Relaxed structures from a DFT study of SF6 adsorbed on Si0.5Ge0.5(100)-(2×1), with one Cl on each dimer atom

They can include metastable forms and reference structures, such as a clean host or a free molecule. Learned potentials proposed many of the starting structures, and made any amorphous part.

A slab (Cl8F6Ge28H16SSi28), relaxed in r2SCAN+rVV10 with the first 32 atoms held:
87
Lattice="11.0667 0 0 0 11.0667 0 0 0 32" pbc="T T F"
H 3.596 0.844 5.008
H 9.13 0.837 5.006
H 4.705 1.918 5.013
H 10.255 1.961 5.027
H 0.814 3.579 5.035
H 6.37 3.603 5.013
H 1.926 4.693 5.019
H 7.489 4.716 5.039
H 9.122 6.337 5.039
H 3.593 6.367 5
H 4.722 7.495 5.027
H 10.248 7.492 5.04
H 0.82 9.111 5.042
H 6.348 9.117 5.04
H 1.931 10.231 5.012
H 7.464 10.232 5.009
Ge 2.767 0 5.954
Ge 8.3 0 5.954
Si 0 2.767 5.954
Ge 5.533 2.767 5.954
Ge 2.767 5.533 5.954
Si 8.3 5.533 5.954
Si 0 8.3 5.954
Si 5.533 8.3 5.954
Si 1.383 1.383 7.337
Ge 6.917 1.383 7.337
Si 4.15 4.15 7.337
Ge 9.683 4.15 7.337
Si 1.383 6.917 7.337
Si 6.917 6.917 7.337
Ge 4.15 9.683 7.337
Ge 9.683 9.683 7.337
Si 2.725 2.805 8.668
Si 0.048 5.514 8.697
Ge 5.536 5.533 8.717
Ge 2.753 8.28 8.735
Si 8.259 8.301 8.682
Si 5.545 11.049 8.709
Ge 0.002 0.043 8.757
Ge 8.33 2.744 8.78
Ge 4.114 1.385 9.986
Ge 9.662 6.898 9.987
Si 1.367 4.128 10.121
Si 6.936 4.164 10.061
Si 1.4 9.7 10.059
Si 9.715 1.401 10.213
Ge 4.162 6.921 10.209
Ge 6.904 9.664 10.154
Ge 5.534 2.777 11.37
Si 8.28 5.541 11.372
Ge 11.056 8.319 11.368
Si 2.769 11.056 11.372
Si 0.035 2.768 11.562
Ge 2.728 5.492 11.595
Si 5.536 8.306 11.627
Ge 8.337 11.061 11.608
Si 1.434 1.297 12.82
Si 6.969 6.847 12.843
Si 4.103 9.768 12.843
Ge 6.835 1.415 12.921
Ge 4.218 4.099 12.943
Ge 9.654 4.229 12.858
Ge 1.296 6.965 12.928
Si 9.771 9.63 12.89
Si 5.019 0.442 14.122
Ge 3.271 2.173 14.111
Ge 7.765 3.321 14.127
Si 6.046 5.093 14.122
Si 10.541 6.038 14.147
Ge 8.81 7.784 14.085
Ge 2.245 8.889 14.093
Si 0.475 10.613 14.074
Cl 11.039 0.072 15.988
Cl 5.594 5.629 16.044
Cl 5.508 11 16.042
Cl 2.716 2.637 16.148
Cl 10.974 5.536 16.081
Cl 8.259 8.323 16.106
Cl 2.756 8.444 16.146
Cl 8.272 2.839 16.172
F 2.762 5.55 17.511
F 3.933 4.396 19.008
F 1.707 4.377 19.079
S 2.813 5.499 19.081
F 3.919 6.621 19.08
F 1.693 6.603 19.152
F 2.864 5.449 20.652

A slab (Cl8F6Ge28H16SSi28), relaxed in r2SCAN+rVV10 with the first 32 atoms held:
87
Lattice="11.0667 0 0 0 11.0667 0 0 0 32" pbc="T T F"
H 3.596 0.844 5.008
H 9.13 0.837 5.006
H 4.705 1.918 5.013
H 10.255 1.961 5.027
H 0.814 3.579 5.035
H 6.37 3.603 5.013
H 1.926 4.693 5.019
H 7.489 4.716 5.039
H 9.122 6.337 5.039
H 3.593 6.367 5
H 4.722 7.495 5.027
H 10.248 7.492 5.04
H 0.82 9.111 5.042
H 6.348 9.117 5.04
H 1.931 10.231 5.012
H 7.464 10.232 5.009
Ge 2.767 0 5.954
Ge 8.3 0 5.954
Si 0 2.767 5.954
Ge 5.533 2.767 5.954
Ge 2.767 5.533 5.954
Si 8.3 5.533 5.954
Si 0 8.3 5.954
Si 5.533 8.3 5.954
Si 1.383 1.383 7.337
Ge 6.917 1.383 7.337
Si 4.15 4.15 7.337
Ge 9.683 4.15 7.337
Si 1.383 6.917 7.337
Si 6.917 6.917 7.337
Ge 4.15 9.683 7.337
Ge 9.683 9.683 7.337
Si 2.725 2.805 8.667
Si 0.048 5.513 8.697
Ge 5.537 5.532 8.717
Ge 2.753 8.28 8.735
Si 8.259 8.301 8.682
Si 5.546 11.048 8.709
Ge 0.002 0.043 8.756
Ge 8.331 2.743 8.78
Ge 4.114 1.383 9.986
Ge 9.661 6.897 9.986
Si 1.367 4.126 10.12
Si 6.937 4.163 10.061
Si 1.4 9.701 10.059
Si 9.716 1.4 10.215
Ge 4.163 6.921 10.208
Ge 6.905 9.664 10.155
Ge 5.537 2.774 11.368
Si 8.282 5.54 11.373
Ge 11.055 8.32 11.366
Si 2.77 11.056 11.373
Si 0.036 2.766 11.564
Ge 2.73 5.49 11.591
Si 5.538 8.305 11.627
Ge 8.339 11.059 11.611
Si 1.435 1.296 12.822
Si 6.971 6.846 12.845
Si 4.104 9.767 12.843
Ge 6.835 1.413 12.923
Ge 4.22 4.097 12.936
Ge 9.656 4.228 12.86
Ge 1.297 6.963 12.92
Si 9.773 9.628 12.893
Si 5.018 0.442 14.124
Ge 3.272 2.176 14.111
Ge 7.765 3.322 14.128
Si 6.044 5.092 14.119
Si 10.548 6.036 14.147
Ge 8.814 7.78 14.087
Ge 2.248 8.883 14.09
Si 0.48 10.609 14.076
Cl 11.052 0.066 15.992
Cl 5.577 5.625 16.038
Cl 5.503 10.996 16.043
Cl 2.726 2.665 16.145
Cl 11.004 5.54 16.077
Cl 8.263 8.315 16.11
Cl 2.759 8.414 16.138
Cl 8.274 2.842 16.174
F 2.748 5.487 17.731
F 4.178 6.87 18.733
F 4.194 4.699 19.226
S 3.1 5.831 19.226
F 2.007 6.964 19.221
F 2.023 4.793 19.718
F 3.453 6.174 20.72

A slab (Cl8F6Ge28H16SSi28), relaxed in r2SCAN+rVV10 with the first 32 atoms held:
87
Lattice="11.0667 0 0 0 11.0667 0 0 0 32" pbc="T T F"
H 3.596 0.844 5.008
H 9.13 0.837 5.006
H 4.705 1.918 5.013
H 10.255 1.961 5.027
H 0.814 3.579 5.035
H 6.37 3.603 5.013
H 1.926 4.693 5.019
H 7.489 4.716 5.039
H 9.122 6.337 5.039
H 3.593 6.367 5
H 4.722 7.495 5.027
H 10.248 7.492 5.04
H 0.82 9.111 5.042
H 6.348 9.117 5.04
H 1.931 10.231 5.012
H 7.464 10.232 5.009
Ge 2.767 0 5.954
Ge 8.3 0 5.954
Si 0 2.767 5.954
Ge 5.533 2.767 5.954
Ge 2.767 5.533 5.954
Si 8.3 5.533 5.954
Si 0 8.3 5.954
Si 5.533 8.3 5.954
Si 1.383 1.383 7.337
Ge 6.917 1.383 7.337
Si 4.15 4.15 7.337
Ge 9.683 4.15 7.337
Si 1.383 6.917 7.337
Si 6.917 6.917 7.337
Ge 4.15 9.683 7.337
Ge 9.683 9.683 7.337
Si 2.724 2.806 8.667
Si 0.047 5.514 8.697
Ge 5.536 5.533 8.717
Ge 2.753 8.28 8.735
Si 8.259 8.301 8.681
Si 5.545 11.049 8.71
Ge 0.002 0.043 8.757
Ge 8.331 2.743 8.779
Ge 4.113 1.385 9.986
Ge 9.66 6.898 9.987
Si 1.367 4.127 10.121
Si 6.936 4.163 10.061
Si 1.4 9.7 10.059
Si 9.715 1.401 10.214
Ge 4.162 6.921 10.209
Ge 6.904 9.664 10.155
Ge 5.535 2.776 11.369
Si 8.28 5.541 11.373
Ge 11.056 8.319 11.367
Si 2.769 11.057 11.372
Si 0.035 2.767 11.563
Ge 2.728 5.492 11.595
Si 5.536 8.306 11.627
Ge 8.337 11.061 11.609
Si 1.434 1.296 12.821
Si 6.968 6.846 12.845
Si 4.103 9.768 12.842
Ge 6.834 1.415 12.922
Ge 4.218 4.098 12.941
Ge 9.654 4.229 12.859
Ge 1.295 6.964 12.926
Si 9.771 9.629 12.891
Si 5.018 0.443 14.123
Ge 3.27 2.175 14.111
Ge 7.765 3.321 14.129
Si 6.045 5.092 14.124
Si 10.541 6.038 14.147
Ge 8.809 7.784 14.086
Ge 2.247 8.886 14.091
Si 0.477 10.61 14.076
Cl 11.045 0.068 15.991
Cl 5.584 5.627 16.044
Cl 5.505 10.999 16.043
Cl 2.713 2.649 16.145
Cl 10.977 5.538 16.081
Cl 8.255 8.324 16.106
Cl 2.763 8.432 16.141
Cl 8.277 2.834 16.171
F 2.763 5.511 17.562
F 1.583 6.803 18.935
F 3.807 6.804 19.039
S 2.688 5.698 19.12
F 1.568 4.593 19.198
F 3.793 4.593 19.305
F 2.614 5.885 20.68

A slab (Cl8F6Ge28H16SSi28), relaxed in r2SCAN+rVV10 with the first 32 atoms held:
87
Lattice="11.0667 0 0 0 11.0667 0 0 0 32" pbc="T T F"
H 3.596 0.844 5.008
H 9.13 0.837 5.006
H 4.705 1.918 5.013
H 10.255 1.961 5.027
H 0.814 3.579 5.035
H 6.37 3.603 5.013
H 1.926 4.693 5.019
H 7.489 4.716 5.039
H 9.122 6.337 5.039
H 3.593 6.367 5
H 4.722 7.495 5.027
H 10.248 7.492 5.04
H 0.82 9.111 5.042
H 6.348 9.117 5.04
H 1.931 10.231 5.012
H 7.464 10.232 5.009
Ge 2.767 0 5.954
Ge 8.3 0 5.954
Si 0 2.767 5.954
Ge 5.533 2.767 5.954
Ge 2.767 5.533 5.954
Si 8.3 5.533 5.954
Si 0 8.3 5.954
Si 5.533 8.3 5.954
Si 1.383 1.383 7.337
Ge 6.917 1.383 7.337
Si 4.15 4.15 7.337
Ge 9.683 4.15 7.337
Si 1.383 6.917 7.337
Si 6.917 6.917 7.337
Ge 4.15 9.683 7.337
Ge 9.683 9.683 7.337
Si 2.725 2.804 8.668
Si 0.046 5.514 8.697
Ge 5.537 5.533 8.717
Ge 2.753 8.281 8.735
Si 8.258 8.301 8.682
Si 5.546 11.048 8.709
Ge 0.001 0.043 8.757
Ge 8.331 2.743 8.78
Ge 4.114 1.382 9.986
Ge 9.66 6.898 9.987
Si 1.365 4.126 10.12
Si 6.937 4.163 10.061
Si 1.399 9.701 10.059
Si 9.714 1.4 10.216
Ge 4.164 6.922 10.208
Ge 6.905 9.665 10.156
Ge 5.538 2.773 11.367
Si 8.28 5.54 11.374
Ge 11.053 8.322 11.366
Si 2.769 11.056 11.374
Si 0.034 2.765 11.565
Ge 2.728 5.491 11.588
Si 5.538 8.307 11.628
Ge 8.338 11.06 11.614
Si 1.434 1.296 12.823
Si 6.969 6.847 12.845
Si 4.103 9.768 12.844
Ge 6.834 1.416 12.928
Ge 4.218 4.098 12.931
Ge 9.653 4.228 12.861
Ge 1.296 6.963 12.916
Si 9.772 9.627 12.898
Si 5.013 0.446 14.124
Ge 3.269 2.183 14.11
Ge 7.758 3.33 14.131
Si 6.035 5.097 14.121
Si 10.551 6.033 14.146
Ge 8.814 7.775 14.088
Ge 2.249 8.878 14.091
Si 0.483 10.607 14.078
Cl 11.058 0.067 15.995
Cl 5.549 5.627 16.037
Cl 5.492 10.996 16.044
Cl 2.721 2.684 16.141
Cl 11.016 5.536 16.073
Cl 8.256 8.297 16.112
Cl 2.756 8.394 16.137
Cl 8.266 2.863 16.18
F 8.399 0.049 17.794
F 6.869 9.841 18.791
F 6.806 0.987 19.032
S 7.892 10.939 19.273
F 8.976 9.824 19.51
F 8.913 0.97 19.753
F 7.384 10.763 20.751
